Relaxed crystal structures

MgCdTi2O6 (R3), relaxed in r2SCAN:
{"group": "R3", "cell": {"a": 5.163, "c": 14.255}, "sites": [["Mg", "3a", 0, 0, 0], ["Cd", "3a", 0, 0, 0.2787], ["Ti", "3a", 0, 0, 0.4959], ["Ti", "3a", 0, 0, 0.7899], ["O", "9b", 0.0108, 0.3579, 0.0694], ["O", "9b", 0.0724, 0.7228, 0.5575]]}

NaTi2SbO6 (P4mm), relaxed in r2SCAN:
{"group": "P4mm", "cell": {"a": 5.346, "c": 4.468}, "sites": [["Na", "1a", 0, 0, 0], ["Ti", "2c", 0.5, 0, 0.4485], ["Sb", "1b", 0.5, 0.5, 0.0743], ["O", "2c", 0.5, 0, 0.83], ["O", "4d", 0.2602, 0.2602, 0.3252]]}

CaCdTi2O6 (R3), relaxed in r2SCAN:
{"group": "R3", "cell": {"a": 5.261, "c": 14.965}, "sites": [["Ca", "3a", 0, 0, 0], ["Cd", "3a", 0, 0, 0.2746], ["Ti", "3a", 0, 0, 0.4884], ["Ti", "3a", 0, 0, 0.7875], ["O", "9b", 0.0108, 0.399, 0.064], ["O", "9b", 0.0555, 0.7119, 0.5461]]}

CaZnTi2O6 (R3), relaxed in r2SCAN:
{"group": "R3", "cell": {"a": 5.182, "c": 14.378}, "sites": [["Ca", "3a", 0, 0, 0], ["Zn", "3a", 0, 0, 0.2729], ["Ti", "3a", 0, 0, 0.4876], ["Ti", "3a", 0, 0, 0.7832], ["O", "9b", 0.0152, 0.4145, 0.0565], ["O", "9b", 0.0252, 0.6815, 0.5439]]}
